Relaxed structures from a DFT study of interstitial F at the (114)[1-10] symmetric tilt grain boundary in C11b WSi2

They can include metastable forms and reference structures, such as a clean host or a free molecule. Learned potentials proposed many of the starting structures, and made any amorphous part.

A periodic cell (FSi96W48), relaxed in r2SCAN with the first 24 atoms held:
145
Lattice="6.8128 -5.9878 0 6.8128 5.9878 0 0 0 24.0096" pbc="T T T"
Si 7.663 -3.423 0.211
Si 5.392 2.565 0.211
Si 9.934 2.565 0.211
W 2.41 -1.005 0.593
W 6.952 -1.005 0.593
W 11.494 -1.005 0.593
Si 2.732 1.498 1.086
Si 7.274 1.498 1.086
Si 11.815 1.498 1.086
Si 4.811 -1.777 1.706
Si 9.353 -1.777 1.706
Si 7.082 4.211 1.706
Si 1.899 0.114 22.129
Si 6.441 0.114 22.129
Si 10.982 0.114 22.129
Si 6.487 -2.533 22.416
Si 4.215 3.455 22.416
Si 8.757 3.455 22.416
W 6.388 -5.093 22.952
W 4.117 0.895 22.952
W 8.659 0.895 22.952
Si 4.546 -1.522 23.356
Si 9.088 -1.522 23.356
Si 6.817 4.466 23.356
W 7.2 -5.245 2.099
W 4.928 0.745 2.102
W 9.472 0.745 2.099
Si 7.1 -2.688 2.578
Si 4.829 3.3 2.584
Si 9.372 3.301 2.584
Si 2.611 -0.105 3.063
Si 7.154 -0.104 3.059
Si 11.695 -0.107 3.061
W 4.863 -3.532 3.551
W 9.405 -3.531 3.554
W 7.134 2.459 3.554
Si 4.873 -0.944 4.083
Si 9.417 -0.946 4.082
Si 7.146 5.04 4.084
Si 7.137 -4.389 4.523
Si 4.866 1.605 4.53
Si 9.408 1.604 4.528
W 2.603 -1.815 5.043
W 7.145 -1.82 5.024
W 4.876 4.17 5.042
Si 2.594 0.745 5.543
Si 7.141 0.744 5.535
Si 11.683 0.739 5.532
Si 4.868 -2.675 6.006
Si 9.412 -2.671 6.016
Si 7.14 3.317 6.02
W 0.326 -0.103 6.504
W 4.866 -0.095 6.502
W 9.416 -0.096 6.496
Si 7.136 -3.52 6.997
Si 4.865 2.471 7.033
Si 9.411 2.473 7.025
Si 2.59 -0.934 7.522
Si 7.138 -0.941 7.484
Si 11.673 -0.947 7.518
W 2.604 1.609 8.002
W 7.143 1.609 7.999
W 11.669 1.591 7.984
Si 4.839 -1.796 8.456
Si 9.38 -1.789 8.476
Si 7.113 4.197 8.493
Si 7.154 -5.253 8.934
Si 4.888 0.744 8.939
Si 9.426 0.753 8.933
W 7.079 -2.692 9.335
W 4.813 3.312 9.478
W 9.374 3.33 9.469
Si 2.646 -0.132 10.128
Si 7.202 -0.127 10.053
Si 11.716 -0.148 10.12
Si 4.826 -3.535 10.341
Si 9.268 -3.46 10.393
Si 7.117 2.507 10.381
W 5.02 -0.956 10.871
W 9.48 -0.908 10.896
W 7.24 5.056 10.923
Si 6.797 -4.515 11.307
Si 4.498 1.463 11.289
Si 9.061 1.505 11.322
F 6.464 -2.239 12.049
Si 3.616 -2.562 12.143
Si 5.926 3.404 12.168
Si 8.929 -2.542 12.525
W 6.603 1.035 12.631
W 11.164 1.03 12.625
W 2.038 1.038 12.655
Si 1.825 -1.495 13.106
Si 10.988 -1.422 13.117
Si 6.492 -1.31 13.399
Si 6.534 -4.288 13.737
Si 4.266 1.799 13.701
Si 8.799 1.79 13.707
W 4.193 -0.726 14.127
W 6.458 5.232 14.145
W 8.757 -0.72 14.202
Si 4.257 -3.276 14.584
Si 6.518 2.697 14.619
Si 8.75 -3.343 14.74
Si 1.943 0.09 15.116
Si 11.047 0.126 15.122
Si 6.49 0.192 15.201
W 6.494 -2.464 15.606
W 4.22 3.532 15.613
W 8.768 3.537 15.587
Si 6.483 -5.049 16.136
Si 4.205 0.961 16.127
Si 8.777 0.976 16.14
Si 4.214 -1.606 16.57
Si 8.766 -1.601 16.608
Si 6.491 4.378 16.579
W 8.75 -4.183 17.115
W 6.484 1.823 17.104
W 11.033 1.821 17.086
Si 1.943 -0.756 17.592
Si 6.481 -0.754 17.606
Si 11.027 -0.748 17.594
Si 6.482 -3.335 18.086
Si 4.212 2.666 18.074
Si 8.757 2.666 18.068
W 4.209 0.088 18.551
W 8.75 0.091 18.56
W 13.294 0.086 18.555
Si 4.207 -2.483 19.08
Si 8.75 -2.486 19.094
Si 6.478 3.507 19.089
Si 1.938 0.921 19.574
Si 6.48 0.929 19.567
Si 11.023 0.931 19.56
W 1.933 -1.625 20.044
W 6.473 -1.624 20.046
W 11.015 -1.623 20.048
Si 6.486 -4.222 20.537
Si 4.217 1.768 20.534
Si 8.76 1.768 20.535
Si 4.184 -0.764 20.993
Si 8.726 -0.762 20.995
Si 6.454 5.224 20.995
W 4.237 -3.344 21.508
W 8.779 -3.347 21.514
W 6.508 2.643 21.511

A periodic cell (FSi96W48), relaxed in r2SCAN with the first 24 atoms held:
145
Lattice="6.8128 -5.9878 0 6.8128 5.9878 0 0 0 24.0096" pbc="T T T"
Si 7.663 -3.423 0.211
Si 5.392 2.565 0.211
Si 9.934 2.565 0.211
W 2.41 -1.005 0.593
W 6.952 -1.005 0.593
W 11.494 -1.005 0.593
Si 2.732 1.498 1.086
Si 7.274 1.498 1.086
Si 11.815 1.498 1.086
Si 4.811 -1.777 1.706
Si 9.353 -1.777 1.706
Si 7.082 4.211 1.706
Si 1.899 0.114 22.129
Si 6.441 0.114 22.129
Si 10.982 0.114 22.129
Si 6.487 -2.533 22.416
Si 4.215 3.455 22.416
Si 8.757 3.455 22.416
W 6.388 -5.093 22.952
W 4.117 0.895 22.952
W 8.659 0.895 22.952
Si 4.546 -1.522 23.356
Si 9.088 -1.522 23.356
Si 6.817 4.466 23.356
W 7.195 -5.241 2.098
W 4.924 0.749 2.1
W 9.467 0.748 2.1
Si 7.096 -2.683 2.583
Si 4.825 3.305 2.586
Si 9.368 3.305 2.586
Si 2.605 -0.099 3.065
Si 7.148 -0.099 3.063
Si 11.689 -0.1 3.066
W 4.856 -3.525 3.555
W 9.397 -3.524 3.554
W 7.127 2.465 3.555
Si 4.865 -0.937 4.087
Si 9.407 -0.937 4.088
Si 7.136 5.049 4.086
Si 7.127 -4.378 4.528
Si 4.856 1.613 4.534
Si 9.398 1.613 4.534
W 2.591 -1.807 5.04
W 7.134 -1.809 5.029
W 4.865 4.182 5.042
Si 2.583 0.757 5.542
Si 7.126 0.755 5.543
Si 11.67 0.755 5.545
Si 4.853 -2.658 6.021
Si 9.398 -2.655 6.02
Si 7.126 3.327 6.022
W 0.313 -0.089 6.503
W 4.851 -0.081 6.501
W 9.4 -0.08 6.504
Si 7.117 -3.496 7.011
Si 4.847 2.491 7.038
Si 9.396 2.487 7.035
Si 2.575 -0.926 7.513
Si 7.118 -0.928 7.505
Si 11.66 -0.925 7.522
W 2.575 1.626 7.993
W 7.117 1.622 8.002
W 11.656 1.615 8.006
Si 4.825 -1.761 8.49
Si 9.369 -1.765 8.486
Si 7.107 4.208 8.489
Si 7.129 -5.241 8.933
Si 4.85 0.779 8.947
Si 9.4 0.77 8.951
W 7.076 -2.675 9.359
W 9.361 3.334 9.46
W 4.805 3.351 9.475
Si 2.603 -0.113 10.052
Si 7.119 -0.144 10.082
Si 11.697 -0.125 10.116
Si 4.867 -3.453 10.384
Si 9.285 -3.446 10.38
Si 7.11 2.508 10.383
W 9.469 -0.875 10.922
W 4.835 -0.845 10.892
W 7.224 5.048 10.915
Si 6.792 -4.57 11.327
Si 4.542 1.574 11.309
Si 9.088 1.551 11.336
F 6.905 -2.401 12.15
Si 3.707 -2.582 12.213
Si 5.979 3.407 12.219
Si 8.801 -2.547 12.487
W 2.161 0.984 12.581
W 6.686 1.026 12.608
W 11.215 1.006 12.623
Si 1.831 -1.539 13.072
Si 10.975 -1.452 13.108
Si 6.441 -1.302 13.319
Si 4.311 1.778 13.71
Si 8.836 1.766 13.723
Si 6.564 -4.335 13.756
W 4.19 -0.756 14.132
W 8.771 -0.735 14.211
W 6.466 5.202 14.15
Si 4.285 -3.31 14.601
Si 6.551 2.671 14.618
Si 8.788 -3.351 14.701
Si 1.96 0.074 15.094
Si 11.056 0.099 15.116
Si 6.51 0.153 15.186
W 6.516 -2.478 15.59
W 4.239 3.509 15.603
W 8.788 3.522 15.587
Si 6.498 -5.071 16.141
Si 4.217 0.937 16.126
Si 8.788 0.955 16.141
Si 4.232 -1.625 16.573
Si 8.782 -1.619 16.604
Si 6.508 4.361 16.578
W 8.759 -4.195 17.097
W 6.492 1.806 17.097
W 11.046 1.804 17.086
Si 1.954 -0.768 17.586
Si 6.493 -0.769 17.6
Si 11.038 -0.764 17.593
Si 6.494 -3.344 18.076
Si 4.222 2.652 18.068
Si 8.766 2.653 18.065
W 4.218 0.077 18.548
W 8.76 0.079 18.558
W 13.302 0.074 18.555
Si 4.214 -2.494 19.079
Si 8.757 -2.497 19.088
Si 6.485 3.495 19.085
Si 1.945 0.914 19.567
Si 6.488 0.92 19.564
Si 11.031 0.921 19.56
W 1.939 -1.632 20.042
W 6.479 -1.632 20.043
W 11.02 -1.632 20.045
Si 6.492 -4.227 20.534
Si 4.221 1.762 20.533
Si 8.764 1.763 20.534
Si 4.187 -0.769 20.992
Si 8.73 -0.768 20.994
Si 6.458 5.219 20.994
W 4.241 -3.348 21.507
W 8.782 -3.35 21.51
W 6.511 2.639 21.509

A periodic cell (FSi96W48), relaxed in r2SCAN with the first 24 atoms held:
145
Lattice="6.8128 -5.9878 0 6.8128 5.9878 0 0 0 24.0096" pbc="T T T"
Si 7.663 -3.423 0.211
Si 5.392 2.565 0.211
Si 9.934 2.565 0.211
W 2.41 -1.005 0.593
W 6.952 -1.005 0.593
W 11.494 -1.005 0.593
Si 2.732 1.498 1.086
Si 7.274 1.498 1.086
Si 11.815 1.498 1.086
Si 4.811 -1.777 1.706
Si 9.353 -1.777 1.706
Si 7.082 4.211 1.706
Si 1.899 0.114 22.129
Si 6.441 0.114 22.129
Si 10.982 0.114 22.129
Si 6.487 -2.533 22.416
Si 4.215 3.455 22.416
Si 8.757 3.455 22.416
W 6.388 -5.093 22.952
W 4.117 0.895 22.952
W 8.659 0.895 22.952
Si 4.546 -1.522 23.356
Si 9.088 -1.522 23.356
Si 6.817 4.466 23.356
W 7.206 -5.239 2.105
W 4.934 0.748 2.109
W 9.476 0.751 2.112
Si 7.103 -2.689 2.574
Si 4.835 3.308 2.587
Si 9.377 3.308 2.588
Si 2.62 -0.099 3.065
Si 7.162 -0.099 3.061
Si 11.703 -0.098 3.065
W 7.142 2.465 3.549
W 4.871 -3.523 3.564
W 9.413 -3.523 3.562
Si 4.888 -0.935 4.09
Si 9.424 -0.934 4.09
Si 7.155 5.052 4.091
Si 7.147 -4.378 4.53
Si 4.874 1.617 4.535
Si 9.418 1.618 4.538
W 7.159 -1.813 5.032
W 4.868 4.192 5.047
W 2.63 -1.8 5.051
Si 2.609 0.756 5.548
Si 7.151 0.778 5.545
Si 11.697 0.756 5.552
Si 4.877 -2.66 6.032
Si 9.429 -2.659 6.027
Si 7.154 3.344 6.01
W 0.345 -0.079 6.513
W 4.89 -0.09 6.532
W 9.419 -0.081 6.543
Si 7.156 -3.529 7.019
Si 4.899 2.491 7.027
Si 9.41 2.484 7.042
Si 7.15 -1.016 7.418
Si 2.611 -0.943 7.526
Si 11.698 -0.935 7.528
W 7.146 1.71 7.903
W 2.603 1.619 8.009
W 11.72 1.621 8.014
Si 4.902 -1.759 8.54
Si 9.382 -1.776 8.525
Si 7.138 4.213 8.482
Si 7.179 -5.23 8.972
Si 9.616 0.741 8.975
Si 4.763 0.758 8.957
W 7.117 -2.719 9.468
F 7.21 0.345 9.493
W 4.867 3.298 9.468
W 9.371 3.292 9.481
Si 2.608 -0.139 10.101
Si 11.802 -0.12 10.13
Si 4.849 -3.484 10.418
Si 9.405 -3.512 10.42
Si 7.136 2.642 10.461
Si 7.272 -0.584 10.931
W 7.246 5.088 10.949
W 9.652 -1.013 10.992
W 4.866 -0.949 10.995
Si 8.995 1.38 11.345
Si 4.57 1.503 11.342
Si 6.815 -4.465 11.364
Si 3.603 -2.629 12.202
Si 8.318 -2.605 12.319
Si 6.018 3.45 12.315
W 2.138 0.964 12.606
W 11.162 0.983 12.628
W 6.567 1.031 12.727
Si 1.807 -1.523 13.132
Si 6.345 -1.558 13.162
Si 10.925 -1.518 13.154
Si 6.516 -4.21 13.714
Si 4.26 1.769 13.727
Si 8.783 1.774 13.72
W 4.163 -0.756 14.148
W 8.709 -0.759 14.148
W 6.426 5.247 14.143
Si 4.229 -3.313 14.618
Si 8.789 -3.331 14.649
Si 6.513 2.684 14.674
Si 1.932 0.09 15.107
Si 6.469 0.091 15.13
Si 11.006 0.099 15.11
W 6.482 -2.479 15.598
W 4.205 3.518 15.604
W 8.752 3.52 15.607
Si 6.468 -5.051 16.128
Si 4.202 0.932 16.129
Si 8.74 0.938 16.128
Si 4.206 -1.622 16.576
Si 8.749 -1.618 16.579
Si 6.476 4.373 16.583
W 8.738 -4.189 17.087
W 6.467 1.798 17.103
W 11.009 1.801 17.085
Si 1.93 -0.764 17.588
Si 6.47 -0.766 17.593
Si 11.012 -0.763 17.589
Si 6.47 -3.34 18.07
Si 4.198 2.649 18.071
Si 8.742 2.651 18.069
W 4.198 0.076 18.552
W 8.74 0.076 18.552
W 13.281 0.078 18.552
Si 4.197 -2.495 19.079
Si 8.74 -2.496 19.081
Si 6.468 3.493 19.083
Si 1.93 0.917 19.562
Si 6.472 0.918 19.565
Si 11.013 0.919 19.561
W 1.924 -1.632 20.045
W 6.466 -1.634 20.044
W 11.008 -1.632 20.044
Si 6.481 -4.227 20.532
Si 4.211 1.761 20.532
Si 8.753 1.762 20.532
Si 4.179 -0.77 20.992
Si 8.721 -0.77 20.992
Si 6.45 5.218 20.992
W 4.233 -3.349 21.51
W 8.775 -3.349 21.51
W 6.504 2.638 21.511

A periodic cell (FSi96W48), relaxed in r2SCAN with the first 24 atoms held:
145
Lattice="6.8128 -5.9878 0 6.8128 5.9878 0 0 0 24.0096" pbc="T T T"
Si 7.663 -3.423 0.211
Si 5.392 2.565 0.211
Si 9.934 2.565 0.211
W 2.41 -1.005 0.593
W 6.952 -1.005 0.593
W 11.494 -1.005 0.593
Si 2.732 1.498 1.086
Si 7.274 1.498 1.086
Si 11.815 1.498 1.086
Si 4.811 -1.777 1.706
Si 9.353 -1.777 1.706
Si 7.082 4.211 1.706
Si 1.899 0.114 22.129
Si 6.441 0.114 22.129
Si 10.982 0.114 22.129
Si 6.487 -2.533 22.416
Si 4.215 3.455 22.416
Si 8.757 3.455 22.416
W 6.388 -5.093 22.952
W 4.117 0.895 22.952
W 8.659 0.895 22.952
Si 4.546 -1.522 23.356
Si 9.088 -1.522 23.356
Si 6.817 4.466 23.356
W 7.214 -5.242 2.103
W 4.945 0.746 2.102
W 9.486 0.744 2.101
Si 7.112 -2.687 2.584
Si 4.842 3.301 2.583
Si 9.383 3.3 2.579
Si 2.63 -0.106 3.059
Si 7.172 -0.105 3.063
Si 11.713 -0.106 3.063
W 4.883 -3.533 3.555
W 9.425 -3.532 3.552
W 7.154 2.456 3.558
Si 4.901 -0.946 4.085
Si 9.442 -0.95 4.081
Si 7.17 5.042 4.085
Si 7.161 -4.386 4.531
Si 4.892 1.603 4.529
Si 9.435 1.601 4.526
W 2.633 -1.82 5.024
W 7.175 -1.818 5.043
W 4.904 4.167 5.042
Si 2.631 0.74 5.536
Si 7.177 0.743 5.541
Si 11.713 0.742 5.543
Si 4.904 -2.67 6.019
Si 9.444 -2.68 6.011
Si 7.177 3.316 6.022
W 0.36 -0.102 6.505
W 4.924 -0.087 6.504
W 9.441 -0.105 6.501
Si 7.173 -3.524 7.03
Si 4.908 2.466 7.027
Si 9.459 2.48 7.007
Si 2.634 -0.932 7.493
Si 7.175 -0.947 7.518
Si 11.722 -0.946 7.516
W 2.628 1.602 7.997
W 7.201 1.6 8.05
W 11.734 1.587 8.005
Si 4.876 -1.787 8.48
Si 9.412 -1.826 8.456
Si 7.156 4.18 8.5
Si 7.203 -5.26 8.944
Si 4.913 0.734 8.949
Si 9.502 0.695 8.913
W 9.46 3.386 9.323
W 4.841 3.297 9.428
W 7.122 -2.683 9.472
Si 2.687 -0.154 10.124
Si 7.216 -0.173 10.105
Si 11.774 -0.134 10.121
Si 4.837 -3.46 10.406
Si 9.389 -3.54 10.386
Si 6.96 2.455 10.414
W 9.616 -1.06 10.885
W 5 -0.926 10.938
W 7.292 5.022 10.91
F 8.835 2.286 10.999
Si 6.754 -4.554 11.314
Si 4.484 1.475 11.335
Si 8.676 0.786 11.881
Si 8.164 -2.584 12.146
Si 6.035 3.441 12.294
Si 3.898 -2.533 12.394
W 2.009 1.016 12.652
W 11.1 1.017 12.658
W 6.448 1.013 12.758
Si 1.863 -1.498 13.08
Si 6.332 -1.508 13.131
Si 10.921 -1.521 13.121
Si 6.494 -4.188 13.697
Si 4.166 1.817 13.715
Si 8.743 1.883 13.825
W 8.679 -0.73 14.093
W 6.409 5.261 14.124
W 4.14 -0.716 14.162
Si 8.734 -3.282 14.617
Si 4.217 -3.305 14.687
Si 6.444 2.701 14.677
Si 1.901 0.117 15.105
Si 6.447 0.111 15.149
Si 10.989 0.108 15.107
W 6.458 -2.448 15.6
W 4.167 3.549 15.601
W 8.719 3.55 15.627
Si 6.452 -5.028 16.121
Si 8.715 0.95 16.139
Si 4.172 0.969 16.132
Si 4.184 -1.595 16.589
Si 8.725 -1.604 16.582
Si 6.445 4.397 16.577
W 8.715 -4.166 17.088
W 6.448 1.819 17.108
W 10.989 1.814 17.098
Si 1.908 -0.74 17.595
Si 6.451 -0.749 17.6
Si 10.993 -0.747 17.592
Si 6.453 -3.324 18.071
Si 4.179 2.666 18.073
Si 8.723 2.667 18.079
W 4.183 0.091 18.556
W 8.724 0.09 18.554
W 13.263 0.093 18.552
Si 4.184 -2.483 19.086
Si 8.725 -2.483 19.082
Si 6.454 3.508 19.086
Si 1.916 0.931 19.562
Si 6.459 0.928 19.57
Si 11.001 0.927 19.569
W 1.914 -1.622 20.047
W 6.456 -1.624 20.046
W 10.997 -1.623 20.046
Si 6.473 -4.219 20.533
Si 4.201 1.769 20.534
Si 8.744 1.769 20.535
Si 4.171 -0.763 20.994
Si 8.713 -0.764 20.994
Si 6.443 5.225 20.993
W 4.227 -3.345 21.512
W 8.768 -3.344 21.511
W 6.498 2.643 21.513

A periodic cell (FSi96W48), relaxed in r2SCAN with the first 24 atoms held:
145
Lattice="6.8128 -5.9878 0 6.8128 5.9878 0 0 0 24.0096" pbc="T T T"
Si 7.663 -3.423 0.211
Si 5.392 2.565 0.211
Si 9.934 2.565 0.211
W 2.41 -1.005 0.593
W 6.952 -1.005 0.593
W 11.494 -1.005 0.593
Si 2.732 1.498 1.086
Si 7.274 1.498 1.086
Si 11.815 1.498 1.086
Si 4.811 -1.777 1.706
Si 9.353 -1.777 1.706
Si 7.082 4.211 1.706
Si 1.899 0.114 22.129
Si 6.441 0.114 22.129
Si 10.982 0.114 22.129
Si 6.487 -2.533 22.416
Si 4.215 3.455 22.416
Si 8.757 3.455 22.416
W 6.388 -5.093 22.952
W 4.117 0.895 22.952
W 8.659 0.895 22.952
Si 4.546 -1.522 23.356
Si 9.088 -1.522 23.356
Si 6.817 4.466 23.356
W 7.177 -5.233 2.1
W 4.906 0.754 2.102
W 9.448 0.754 2.101
Si 7.079 -2.674 2.582
Si 4.809 3.314 2.581
Si 9.35 3.312 2.579
Si 2.583 -0.088 3.058
Si 7.124 -0.088 3.061
Si 11.666 -0.088 3.06
W 4.827 -3.509 3.557
W 9.37 -3.509 3.555
W 7.099 2.478 3.558
Si 4.831 -0.919 4.082
Si 9.372 -0.919 4.082
Si 7.1 5.068 4.079
Si 7.09 -4.354 4.525
Si 4.821 1.633 4.527
Si 9.361 1.63 4.524
W 2.55 -1.784 5.035
W 7.09 -1.782 5.037
W 4.824 4.204 5.033
Si 2.537 0.786 5.528
Si 7.079 0.781 5.54
Si 11.619 0.781 5.534
Si 4.805 -2.629 6.01
Si 9.349 -2.622 6.006
Si 7.074 3.358 6.011
W 0.257 -0.052 6.494
W 4.798 -0.055 6.507
W 9.342 -0.055 6.505
Si 7.058 -3.456 7.026
Si 4.796 2.527 7.024
Si 9.324 2.505 7.004
Si 2.512 -0.899 7.468
Si 7.057 -0.891 7.507
Si 11.595 -0.893 7.497
W 2.51 1.679 7.968
W 7.06 1.657 7.996
W 11.569 1.663 7.988
Si 4.767 -1.74 8.477
Si 9.307 -1.731 8.492
Si 7.025 4.253 8.471
Si 7.012 -5.155 8.916
Si 4.8 0.819 8.941
Si 9.303 0.802 8.948
W 7.01 -2.602 9.439
W 4.767 3.378 9.432
W 9.274 3.392 9.466
Si 2.469 0.029 9.865
Si 11.553 -0.09 10.03
Si 7.036 -0.094 10.082
Si 4.686 -3.438 10.374
Si 9.351 -3.405 10.369
Si 7.046 2.541 10.394
W 7.041 5.194 10.849
W 9.343 -0.859 10.938
W 4.696 -0.844 10.895
Si 6.844 -4.369 11.298
Si 4.591 1.632 11.347
Si 9.155 1.57 11.338
Si 2.418 -1.384 11.762
Si 8.372 -2.616 12.324
Si 6.095 3.432 12.332
W 2.201 0.994 12.526
W 6.805 0.97 12.544
W 11.328 0.952 12.534
Si 4.796 -2.631 12.571
F 8.895 3.589 12.971
Si 10.956 -1.558 13.06
Si 6.619 -1.42 13.192
Si 4.354 1.731 13.741
Si 6.661 -4.295 13.757
Si 8.938 1.636 13.761
W 6.485 5.205 14.148
W 4.387 -0.758 14.194
W 8.825 -0.81 14.185
Si 8.894 -3.39 14.649
Si 6.678 2.663 14.615
Si 4.251 -3.356 14.729
Si 2.014 -0.042 15.027
Si 11.146 0.041 15.108
Si 6.557 0.082 15.149
W 6.586 -2.525 15.64
W 4.301 3.475 15.593
W 8.851 3.431 15.729
Si 6.57 -5.101 16.136
Si 4.281 0.903 16.136
Si 8.834 0.879 16.165
Si 8.838 -1.672 16.603
Si 4.298 -1.643 16.609
Si 6.565 4.331 16.585
W 2.01 1.748 17.082
W 6.544 1.769 17.095
W 11.102 1.754 17.11
Si 1.999 -0.796 17.587
Si 6.544 -0.793 17.6
Si 11.085 -0.796 17.59
Si 6.54 -3.365 18.074
Si 4.268 2.623 18.063
Si 8.81 2.637 18.083
W 8.802 0.047 18.569
W 4.261 0.056 18.569
W 13.338 0.053 18.566
Si 4.25 -2.518 19.091
Si 8.791 -2.524 19.083
Si 6.521 3.473 19.083
Si 1.977 0.895 19.564
Si 6.52 0.902 19.564
Si 11.062 0.896 19.573
W 11.045 -1.651 20.048
W 1.964 -1.651 20.059
W 6.509 -1.65 20.053
Si 6.514 -4.24 20.535
Si 4.243 1.749 20.534
Si 8.784 1.747 20.537
Si 4.205 -0.778 20.994
Si 8.747 -0.782 20.997
Si 6.476 5.208 20.994
W 4.254 -3.358 21.517
W 8.796 -3.358 21.513
W 6.525 2.631 21.514

A periodic cell (FSi96W48), relaxed in r2SCAN with the first 24 atoms held:
145
Lattice="6.8128 -5.9878 0 6.8128 5.9878 0 0 0 24.0096" pbc="T T T"
Si 7.663 -3.423 0.211
Si 5.392 2.565 0.211
Si 9.934 2.565 0.211
W 2.41 -1.005 0.593
W 6.952 -1.005 0.593
W 11.494 -1.005 0.593
Si 2.732 1.498 1.086
Si 7.274 1.498 1.086
Si 11.815 1.498 1.086
Si 4.811 -1.777 1.706
Si 9.353 -1.777 1.706
Si 7.082 4.211 1.706
Si 1.899 0.114 22.129
Si 6.441 0.114 22.129
Si 10.982 0.114 22.129
Si 6.487 -2.533 22.416
Si 4.215 3.455 22.416
Si 8.757 3.455 22.416
W 6.388 -5.093 22.952
W 4.117 0.895 22.952
W 8.659 0.895 22.952
Si 4.546 -1.522 23.356
Si 9.088 -1.522 23.356
Si 6.817 4.466 23.356
W 7.209 -5.241 2.105
W 4.938 0.748 2.103
W 9.481 0.747 2.103
Si 7.108 -2.686 2.583
Si 4.837 3.304 2.585
Si 9.379 3.304 2.584
Si 2.623 -0.102 3.063
Si 7.165 -0.102 3.062
Si 11.708 -0.102 3.065
W 4.876 -3.528 3.556
W 9.417 -3.528 3.555
W 7.146 2.461 3.556
Si 4.891 -0.941 4.086
Si 9.434 -0.943 4.082
Si 7.161 5.048 4.087
Si 7.152 -4.38 4.534
Si 4.881 1.609 4.532
Si 9.424 1.609 4.529
W 2.622 -1.811 5.04
W 7.165 -1.814 5.039
W 4.893 4.176 5.044
Si 2.617 0.75 5.541
Si 7.16 0.751 5.536
Si 11.703 0.751 5.545
Si 4.891 -2.665 6.019
Si 9.433 -2.67 6.015
Si 7.162 3.329 6.018
W 0.35 -0.09 6.51
W 4.893 -0.089 6.504
W 9.434 -0.096 6.498
Si 7.162 -3.514 7.035
Si 4.891 2.48 7.035
Si 9.437 2.482 7.022
Si 2.62 -0.925 7.509
Si 7.161 -0.944 7.489
Si 11.709 -0.935 7.516
W 2.626 1.615 8.004
W 7.163 1.623 7.993
W 11.711 1.615 8.004
Si 4.882 -1.774 8.484
Si 9.426 -1.792 8.468
Si 7.143 4.203 8.5
Si 9.45 0.754 8.915
Si 7.187 -5.241 8.956
Si 4.901 0.764 8.951
W 9.406 3.347 9.434
W 7.126 -2.67 9.462
W 4.862 3.323 9.48
Si 7.161 -0.132 9.921
Si 2.671 -0.13 10.121
Si 11.743 -0.137 10.104
Si 9.411 -3.479 10.374
Si 4.865 -3.446 10.398
Si 7.175 2.467 10.429
W 9.509 -0.928 10.835
W 4.998 -0.91 10.914
W 7.267 5.057 10.924
Si 9.287 1.624 11.216
Si 6.768 -4.527 11.341
Si 4.51 1.494 11.343
Si 8.204 -2.684 12.198
Si 5.943 3.432 12.203
Si 3.785 -2.524 12.284
F 8.185 -0.236 12.274
W 2.097 0.969 12.618
W 11.189 1.028 12.623
W 6.517 1.038 12.677
Si 6.281 -1.602 13.137
Si 1.815 -1.535 13.098
Si 10.885 -1.479 13.122
Si 6.52 -4.206 13.721
Si 4.227 1.794 13.714
Si 8.789 1.838 13.704
W 4.134 -0.742 14.142
W 6.43 5.247 14.12
W 8.723 -0.762 14.29
Si 4.225 -3.317 14.646
Si 8.775 -3.308 14.631
Si 6.477 2.696 14.626
Si 1.91 0.096 15.098
Si 6.456 0.092 15.101
Si 11.002 0.101 15.116
W 6.465 -2.469 15.606
W 4.196 3.531 15.602
W 8.739 3.53 15.597
Si 6.463 -5.048 16.119
Si 4.186 0.948 16.123
Si 8.734 0.942 16.136
Si 4.195 -1.612 16.577
Si 8.735 -1.625 16.64
Si 6.47 4.378 16.568
W 8.731 -4.184 17.09
W 6.455 1.809 17.09
W 11.01 1.812 17.097
Si 1.921 -0.762 17.585
Si 6.459 -0.757 17.594
Si 11.011 -0.751 17.594
Si 6.466 -3.336 18.074
Si 4.192 2.655 18.071
Si 8.735 2.655 18.066
W 4.191 0.084 18.551
W 8.734 0.082 18.573
W 13.278 0.083 18.551
Si 4.192 -2.49 19.081
Si 8.735 -2.496 19.092
Si 6.464 3.498 19.076
Si 1.925 0.92 19.561
Si 6.466 0.924 19.562
Si 11.009 0.924 19.563
W 1.921 -1.628 20.045
W 6.462 -1.63 20.047
W 11.004 -1.629 20.047
Si 6.478 -4.224 20.533
Si 4.207 1.764 20.532
Si 8.749 1.766 20.534
Si 4.176 -0.767 20.991
Si 8.717 -0.766 20.997
Si 6.448 5.221 20.991
W 4.232 -3.347 21.515
W 8.773 -3.349 21.516
W 6.501 2.642 21.512
